Relaxed structures from a DFT study of these cases:
- the reaction Mg* + 2 Cl* + CH4(g) → Mg vacancy + MgCl(CH3)(g) + HCl(g) at a top Mg atom (originally bonded to 5 Cl) on MgCl2(10-14)
- the etch reaction MgCl2(s) + CH4(g) → MgCl(CH3)(g) + HCl(g) of bulk MgCl2 (R-3m)
- a top Mg atom (originally bonded to 5 Cl) carrying 1 CH3 (the surface has 1 Cl fewer) on MgCl2(10-14)
- the reaction Mg* + 2 Cl* → Mg vacancy + MgCl2(g) at a top Mg atom (originally bonded to 5 Cl) on MgCl2(10-14)
- the reaction Mg* + Cl* + CH4(g) → Mg(CH3)* + HCl(g) at a top Mg atom (originally bonded to 5 Cl) on MgCl2(10-14)
- the reaction Mg(CH3)* + Cl* → Mg vacancy + MgCl(CH3)(g) at a top Mg atom (originally bonded to 5 Cl) on MgCl2(10-14)

They can include metastable forms and reference structures, such as a clean host or a free molecule. Learned potentials proposed many of the starting structures, and made any amorphous part.

A slab (48 Cl and 24 Mg atoms), relaxed in r2SCAN+rVV10 with the first 18 atoms held:
72
Lattice="13.0282 0 0 -5.1109 11.9838 0 0 0 27.5" pbc="T T F"
Cl 9.892 1.832 6.002
Cl 6.869 3.83 6.003
Cl 3.846 5.826 6.003
Cl 0.823 7.823 6.002
Cl -2.2 9.82 6
Cl 7.805 11.818 6
Cl 5.068 1.102 6.438
Cl 2.045 3.099 6.439
Cl -0.978 5.096 6.438
Cl 9.027 7.093 6.437
Cl 6.004 9.091 6.437
Cl 2.981 11.088 6.437
Mg 7.574 1.609 6.532
Mg 4.551 3.606 6.533
Mg 1.528 5.603 6.533
Mg -1.496 7.6 6.531
Mg 8.51 9.597 6.531
Mg 5.486 11.595 6.531
Mg 4.959 0.936 8.921
Mg 1.935 2.933 8.921
Mg -1.088 4.931 8.92
Mg 8.917 6.928 8.92
Mg 5.894 8.925 8.92
Mg 2.871 10.922 8.92
Cl 2.508 0.512 8.974
Cl 7.43 1.39 8.958
Cl -0.516 2.51 8.974
Cl 4.407 3.388 8.958
Cl 9.489 4.507 8.974
Cl 1.384 5.385 8.959
Cl 6.466 6.504 8.974
Cl -1.639 7.382 8.957
Cl 3.443 8.501 8.974
Cl 8.365 9.38 8.957
Cl 0.419 10.499 8.973
Cl 5.342 11.377 8.958
Cl 4.898 0.841 11.44
Cl 9.98 1.964 11.448
Cl 1.874 2.84 11.44
Cl 6.957 3.96 11.447
Cl -1.149 4.838 11.439
Cl 3.932 5.956 11.444
Cl 8.855 6.836 11.439
Cl 0.909 7.952 11.444
Cl 5.832 8.831 11.44
Cl -2.115 9.951 11.446
Cl 2.808 10.828 11.44
Cl 7.892 11.949 11.447
Mg 2.446 0.418 11.492
Mg -0.577 2.417 11.493
Mg 9.428 4.415 11.493
Mg 6.404 6.41 11.493
Mg 3.38 8.407 11.493
Mg 0.357 10.403 11.492
Mg 9.83 1.737 13.87
Mg 6.806 3.731 13.869
Mg 3.778 5.724 13.866
Mg 0.753 7.72 13.866
Mg -2.268 9.72 13.867
Mg 7.741 11.723 13.869
Cl 2.331 0.239 13.976
Cl -0.69 2.242 13.977
Cl 9.311 4.241 13.978
Cl 6.285 6.233 13.976
Cl 3.26 8.225 13.976
Cl 0.239 10.223 13.976
Cl 7.51 1.508 14.387
Cl 4.484 3.501 14.384
Cl 1.456 5.495 14.38
Cl -1.568 7.495 14.383
Cl 8.438 9.497 14.384
Cl 5.419 11.497 14.387

A slab (1 C, 47 Cl, 3 H and 24 Mg atoms), relaxed in r2SCAN+rVV10 with the first 18 atoms held:
75
Lattice="13.0282 0 0 -5.1109 11.9838 0 0 0 27.5" pbc="T T F"
Cl 9.892 1.832 6.002
Cl 6.869 3.83 6.003
Cl 3.846 5.826 6.003
Cl 0.823 7.823 6.002
Cl -2.2 9.82 6
Cl 7.805 11.818 6
Cl 5.068 1.102 6.438
Cl 2.045 3.099 6.439
Cl -0.978 5.096 6.438
Cl 9.027 7.093 6.437
Cl 6.004 9.091 6.437
Cl 2.981 11.088 6.437
Mg 7.574 1.609 6.532
Mg 4.551 3.606 6.533
Mg 1.528 5.603 6.533
Mg -1.496 7.6 6.531
Mg 8.51 9.597 6.531
Mg 5.486 11.595 6.531
Mg 4.957 0.936 8.926
Mg 1.942 2.938 8.92
Mg -1.087 4.938 8.919
Mg 8.918 6.925 8.924
Mg 5.892 8.919 8.916
Mg 2.866 10.918 8.915
Cl 2.506 0.516 8.987
Cl 7.431 1.386 8.959
Cl -0.508 2.521 8.97
Cl 4.413 3.389 8.958
Cl 9.494 4.507 8.986
Cl 1.389 5.392 8.956
Cl 6.466 6.499 8.981
Cl -1.64 7.389 8.956
Cl 3.438 8.494 8.971
Cl 8.362 9.378 8.958
Cl 0.416 10.496 8.98
Cl 5.338 11.37 8.957
Cl 4.899 0.843 11.442
Cl 10.012 1.959 11.447
Cl 1.887 2.858 11.436
Cl -1.137 4.857 11.436
Cl 8.857 6.837 11.441
Cl 5.823 8.824 11.437
Cl 2.805 10.816 11.436
Cl 7.874 11.976 11.447
Mg 2.437 0.429 11.516
Mg -0.557 2.445 11.484
Cl 6.971 3.947 11.464
Mg 9.443 4.412 11.517
Cl 3.937 5.943 11.458
Mg 6.413 6.395 11.501
Cl 0.896 7.951 11.458
Mg 3.368 8.384 11.483
Cl -2.131 9.959 11.464
Mg 0.341 10.405 11.5
Mg 9.971 1.587 13.86
Mg 6.883 3.715 13.893
Mg 3.805 5.716 13.882
Mg 0.736 7.743 13.881
Mg -2.312 9.787 13.892
H 4.362 11.39 13.89
Mg 7.546 11.795 13.861
Cl 2.311 0.273 13.973
Cl -0.646 2.312 13.987
Cl 9.347 4.234 13.974
Cl 6.305 6.243 13.98
Cl 3.27 8.237 13.969
Cl 0.244 10.245 13.98
H 5.749 10.468 13.957
C 5.38 11.443 14.307
Cl 7.625 1.492 14.438
Cl 4.549 3.501 14.41
Cl 1.475 5.525 14.411
Cl -1.594 7.555 14.408
Cl 8.382 9.597 14.439
H 5.236 11.3 15.386

A slab (1 C, 47 Cl, 3 H and 24 Mg atoms), relaxed in r2SCAN+rVV10 with the first 18 atoms held:
75
Lattice="13.0282 0 0 -5.1109 11.9838 0 0 0 27.5" pbc="T T F"
Cl 9.892 1.832 6.002
Cl 6.869 3.83 6.003
Cl 3.846 5.826 6.003
Cl 0.823 7.823 6.002
Cl -2.2 9.82 6
Cl 7.805 11.818 6
Cl 5.068 1.102 6.438
Cl 2.045 3.099 6.439
Cl -0.978 5.096 6.438
Cl 9.027 7.093 6.437
Cl 6.004 9.091 6.437
Cl 2.981 11.088 6.437
Mg 7.574 1.609 6.532
Mg 4.551 3.606 6.533
Mg 1.528 5.603 6.533
Mg -1.496 7.6 6.531
Mg 8.51 9.597 6.531
Mg 5.486 11.595 6.531
Mg 4.96 0.945 8.912
Cl -0.503 2.51 8.93
Mg 1.94 2.943 8.904
Mg -1.104 4.93 8.913
Cl 1.387 5.396 8.948
Mg 8.923 6.903 8.949
Mg 5.895 8.92 8.925
Mg 2.872 10.931 8.92
Cl 2.515 0.515 8.962
Cl 7.43 1.395 8.957
Cl 4.416 3.396 8.955
Cl 9.487 4.512 9.048
Cl 6.462 6.497 9.002
Cl -1.644 7.391 8.959
Cl 3.437 8.507 8.985
Cl 8.362 9.361 8.967
Cl 0.416 10.508 8.979
Cl 5.345 11.367 8.957
Cl 4.893 0.866 11.439
Cl 10.018 1.935 11.369
Mg -0.563 2.429 11.433
Cl 1.893 2.853 11.4
Cl -1.081 4.854 11.4
Cl 2.802 10.848 11.443
Cl 7.891 11.961 11.432
Mg 2.433 0.436 11.477
Cl 6.957 3.948 11.489
Cl 3.9 5.973 11.457
Mg 6.395 6.406 11.511
Cl 8.84 6.805 11.51
Cl 0.884 7.983 11.476
Mg 3.364 8.433 11.496
Cl 5.823 8.821 11.465
Cl -2.127 9.973 11.46
Mg 0.347 10.429 11.489
Mg 9.497 4.367 11.697
Mg 9.849 2.065 13.788
Mg 6.406 3.673 13.793
H 10.375 5.113 13.815
Cl -0.594 2.35 13.905
C 9.619 4.325 13.938
Mg 3.614 5.773 13.862
Mg 0.699 7.843 13.902
Mg -2.338 9.825 13.883
Mg 7.669 11.837 13.859
Cl 2.314 0.299 13.967
Cl 6.176 6.133 14.033
Cl 3.238 8.264 13.988
Cl 0.228 10.315 13.974
H 8.707 4.881 14.205
Cl 4.139 3.483 14.322
Cl 1.316 5.609 14.445
Cl 8.355 9.606 14.389
Cl 5.345 11.767 14.389
Cl -1.617 7.639 14.486
Cl 7.551 1.819 14.576
H 9.923 3.922 14.921

A slab (1 C, 47 Cl, 3 H and 24 Mg atoms), relaxed in r2SCAN+rVV10 with the first 18 atoms held:
75
Lattice="13.0282 0 0 -5.1109 11.9838 0 0 0 27.5" pbc="T T F"
Cl 9.892 1.832 6.002
Cl 6.869 3.83 6.003
Cl 3.846 5.826 6.003
Cl 0.823 7.823 6.002
Cl -2.2 9.82 6
Cl 7.805 11.818 6
Cl 5.068 1.102 6.438
Cl 2.045 3.099 6.439
Cl -0.978 5.096 6.438
Cl 9.027 7.093 6.437
Cl 6.004 9.091 6.437
Cl 2.981 11.088 6.437
Mg 7.574 1.609 6.532
Mg 4.551 3.606 6.533
Mg 1.528 5.603 6.533
Mg -1.496 7.6 6.531
Mg 8.51 9.597 6.531
Mg 5.486 11.595 6.531
Mg 4.96 0.945 8.912
Cl -0.503 2.51 8.93
Mg 1.94 2.943 8.904
Mg -1.104 4.93 8.913
Cl 1.386 5.396 8.948
Mg 8.923 6.903 8.948
Mg 5.895 8.92 8.925
Mg 2.872 10.931 8.92
Cl 2.515 0.515 8.963
Cl 7.43 1.395 8.957
Cl 4.416 3.396 8.955
Cl 9.487 4.512 9.049
Cl 6.462 6.497 9.002
Cl -1.644 7.391 8.959
Cl 3.437 8.507 8.985
Cl 8.362 9.361 8.967
Cl 0.416 10.508 8.978
Cl 5.345 11.367 8.958
Cl 4.893 0.866 11.439
Cl 10.018 1.935 11.369
Mg -0.563 2.429 11.433
Cl 1.892 2.853 11.4
Cl -1.081 4.854 11.4
Cl 2.801 10.848 11.443
Cl 7.891 11.961 11.432
Mg 2.433 0.436 11.477
Cl 6.957 3.948 11.488
Cl 3.899 5.973 11.458
Mg 6.395 6.405 11.511
Cl 8.84 6.805 11.511
Cl 0.884 7.983 11.476
Mg 3.364 8.433 11.495
Cl 5.822 8.821 11.465
Cl -2.127 9.973 11.46
Mg 0.346 10.429 11.489
Mg 9.497 4.367 11.698
Mg 9.849 2.065 13.788
Mg 6.403 3.671 13.792
H 10.379 5.11 13.817
Cl -0.594 2.349 13.906
C 9.62 4.325 13.939
Mg 3.614 5.774 13.863
Mg 0.699 7.843 13.903
Mg -2.338 9.825 13.882
Mg 7.668 11.836 13.859
Cl 2.315 0.298 13.967
Cl 6.175 6.132 14.033
Cl 3.238 8.265 13.988
Cl 0.228 10.315 13.975
H 8.71 4.883 14.205
Cl 4.137 3.483 14.322
Cl 1.316 5.611 14.447
Cl 8.355 9.606 14.388
Cl 5.345 11.767 14.39
Cl -1.617 7.639 14.485
Cl 7.55 1.818 14.575
H 9.922 3.921 14.923

A slab (1 C, 47 Cl, 3 H and 24 Mg atoms), relaxed in r2SCAN+rVV10 with the first 18 atoms held:
75
Lattice="13.0282 0 0 -5.1109 11.9838 0 0 0 27.5" pbc="T T F"
Cl 9.892 1.832 6.002
Cl 6.869 3.83 6.003
Cl 3.846 5.826 6.003
Cl 0.823 7.823 6.002
Cl -2.2 9.82 6
Cl 7.805 11.818 6
Cl 5.068 1.102 6.438
Cl 2.045 3.099 6.439
Cl -0.978 5.096 6.438
Cl 9.027 7.093 6.437
Cl 6.004 9.091 6.437
Cl 2.981 11.088 6.437
Mg 7.574 1.609 6.532
Mg 4.551 3.606 6.533
Mg 1.528 5.603 6.533
Mg -1.496 7.6 6.531
Mg 8.51 9.597 6.531
Mg 5.486 11.595 6.531
Mg 4.954 0.935 8.925
Mg 1.911 2.929 8.948
Cl 9.485 4.518 8.932
Mg -1.082 4.915 8.914
Mg 8.925 6.936 8.904
Cl -1.631 7.388 8.948
Mg 5.902 8.93 8.912
Mg 2.878 10.925 8.92
Cl 2.503 0.506 9
Cl 7.421 1.388 8.958
Cl -0.511 2.509 9.045
Cl 4.392 3.378 8.968
Cl 1.393 5.384 8.96
Cl 6.466 6.512 8.963
Cl 3.452 8.501 8.978
Cl 8.37 9.39 8.954
Cl 0.427 10.496 8.985
Cl 5.347 11.377 8.957
Cl 9.938 1.985 11.368
Cl 6.967 3.966 11.433
Mg 9.433 4.432 11.434
Cl -1.16 4.901 11.403
Cl 8.861 6.857 11.402
Cl 5.854 8.838 11.438
Cl 2.829 10.829 11.442
Mg 2.444 0.41 11.508
Cl 4.892 0.83 11.463
Cl 1.853 2.814 11.507
Cl 3.957 5.953 11.46
Mg 6.425 6.407 11.477
Cl 0.944 7.942 11.475
Mg 3.406 8.407 11.489
Cl -2.087 9.929 11.456
Mg 0.386 10.4 11.495
Cl 7.883 11.943 11.484
Mg -0.648 2.455 11.691
Mg 10.116 1.874 13.786
H -0.264 3.52 13.798
Mg 7.841 11.364 13.798
C -0.729 2.534 13.936
Mg 6.935 3.712 13.859
Cl 9.375 4.365 13.907
Mg 3.899 5.704 13.883
Mg 0.882 7.718 13.901
Mg -2.163 9.596 13.862
Cl 2.286 0.112 14.028
Cl 6.343 6.244 13.968
Cl 3.344 8.252 13.975
Cl 0.28 10.22 13.987
H 0.116 1.899 14.244
Cl 8.55 9.198 14.323
Cl 7.777 1.545 14.385
Cl 4.613 3.471 14.39
Cl -1.415 7.416 14.446
Cl 1.603 5.507 14.481
Cl 5.674 11.65 14.573
H 11.793 2.705 14.903

A slab (46 Cl and 23 Mg atoms), relaxed in r2SCAN+rVV10 with the first 18 atoms held:
69
Lattice="13.0282 0 0 -5.1109 11.9838 0 0 0 27.5" pbc="T T F"
Cl 9.892 1.832 6.002
Cl 6.869 3.83 6.003
Cl 3.846 5.826 6.003
Cl 0.823 7.823 6.002
Cl -2.2 9.82 6
Cl 7.805 11.818 6
Cl 5.068 1.102 6.438
Cl 2.045 3.099 6.439
Cl -0.978 5.096 6.438
Cl 9.027 7.093 6.437
Cl 6.004 9.091 6.437
Cl 2.981 11.088 6.437
Mg 7.574 1.609 6.532
Mg 4.551 3.606 6.533
Mg 1.528 5.603 6.533
Mg -1.496 7.6 6.531
Mg 8.51 9.597 6.531
Mg 5.486 11.595 6.531
Cl 2.527 0.508 8.946
Mg 4.979 0.946 8.893
Mg 1.905 2.937 8.932
Cl 6.453 6.521 8.944
Mg 8.931 6.899 8.933
Cl 3.436 8.507 8.948
Mg 5.896 8.948 8.895
Cl 0.427 10.495 8.949
Mg 2.884 10.942 8.91
Cl 7.437 1.401 8.953
Cl -0.513 2.494 9.025
Cl 4.394 3.389 8.959
Cl 9.473 4.501 9.022
Mg -1.114 4.892 8.961
Cl 1.368 5.382 8.965
Cl -1.638 7.368 8.964
Cl 8.372 9.368 8.96
Cl 5.351 11.386 8.954
Mg 2.513 0.447 11.415
Cl 4.954 0.838 11.4
Mg 6.396 6.473 11.413
Cl 0.894 7.934 11.429
Mg 3.357 8.41 11.443
Cl 5.806 8.875 11.405
Mg 0.37 10.386 11.444
Cl 2.806 10.822 11.424
Cl 9.983 1.952 11.469
Cl 1.854 2.82 11.457
Cl 6.855 4.014 11.483
Cl -1.165 4.826 11.514
Cl 3.914 5.968 11.456
Cl 8.838 6.796 11.461
Cl -2.096 9.949 11.468
Cl -5.039 11.894 11.52
Mg -0.694 2.37 11.629
Mg 9.42 4.274 11.627
Mg 0.742 7.708 13.844
Cl 2.685 0.331 13.946
Mg 6.793 4.214 13.863
Mg 3.763 5.816 13.877
Cl 6.214 6.542 13.944
Mg -2.169 9.769 13.89
Mg -4.798 11.973 13.898
Cl 3.226 8.281 13.958
Cl 0.313 10.22 13.96
Cl -0.634 2.067 14.111
Cl 9.075 4.16 14.104
Cl 1.473 5.507 14.414
Cl -1.572 7.533 14.415
Cl 4.635 3.647 14.558
Cl 8.53 9.763 14.603

A molecule (1 C, 1 Cl, 3 H and 1 Mg atoms), relaxed in r2SCAN+rVV10:
6
pbc="F F F"
Mg -1.021 0.206 -0.622
Cl -2.867 0.582 -1.745
C 0.717 -0.145 0.436
H 1.598 0.209 -0.103
H 0.708 0.358 1.406
H 0.865 -1.211 0.629

A slab (46 Cl and 23 Mg atoms), relaxed in r2SCAN+rVV10 with the first 18 atoms held:
69
Lattice="13.0282 0 0 -5.1109 11.9838 0 0 0 27.5" pbc="T T F"
Cl 9.892 1.832 6.002
Cl 6.869 3.83 6.003
Cl 3.846 5.826 6.003
Cl 0.823 7.823 6.002
Cl -2.2 9.82 6
Cl 7.805 11.818 6
Cl 5.068 1.102 6.438
Cl 2.045 3.099 6.439
Cl -0.978 5.096 6.438
Cl 9.027 7.093 6.437
Cl 6.004 9.091 6.437
Cl 2.981 11.088 6.437
Mg 7.574 1.609 6.532
Mg 4.551 3.606 6.533
Mg 1.528 5.603 6.533
Mg -1.496 7.6 6.531
Mg 8.51 9.597 6.531
Mg 5.486 11.595 6.531
Cl 2.528 0.506 8.944
Mg 4.979 0.946 8.896
Mg 1.904 2.934 8.934
Cl 6.455 6.52 8.945
Mg 8.933 6.901 8.931
Cl 3.436 8.507 8.948
Mg 5.896 8.948 8.892
Cl 0.428 10.495 8.948
Mg 2.884 10.942 8.91
Cl 7.435 1.402 8.954
Cl -0.515 2.492 9.022
Cl 4.394 3.389 8.962
Cl 9.474 4.503 9.025
Mg -1.113 4.891 8.961
Cl 1.37 5.38 8.965
Cl -1.636 7.367 8.964
Cl 8.372 9.368 8.958
Cl 5.35 11.387 8.952
Mg 2.506 0.435 11.413
Cl 4.946 0.834 11.405
Mg 6.404 6.483 11.414
Cl 0.897 7.932 11.428
Mg 3.359 8.412 11.443
Cl 5.807 8.882 11.399
Mg 0.369 10.384 11.443
Cl 2.804 10.823 11.424
Cl 9.97 1.961 11.47
Cl 1.846 2.808 11.462
Cl 6.868 4.028 11.518
Cl -1.154 4.819 11.514
Cl 3.925 5.972 11.467
Cl 8.845 6.808 11.456
Cl -2.095 9.938 11.457
Cl -5.047 11.877 11.484
Mg -0.702 2.354 11.627
Mg 9.43 4.287 11.629
Mg 0.75 7.703 13.844
Cl 2.642 0.296 13.944
Mg 6.844 4.279 13.897
Mg 3.787 5.834 13.889
Cl 6.23 6.595 13.945
Mg -2.175 9.74 13.878
Mg -4.837 11.899 13.864
Cl 3.228 8.294 13.959
Cl 0.303 10.212 13.958
Cl -0.674 1.991 14.105
Cl 9.126 4.22 14.111
Cl 1.497 5.506 14.414
Cl -1.562 7.512 14.414
Cl 4.693 3.688 14.599
Cl 8.516 9.691 14.559
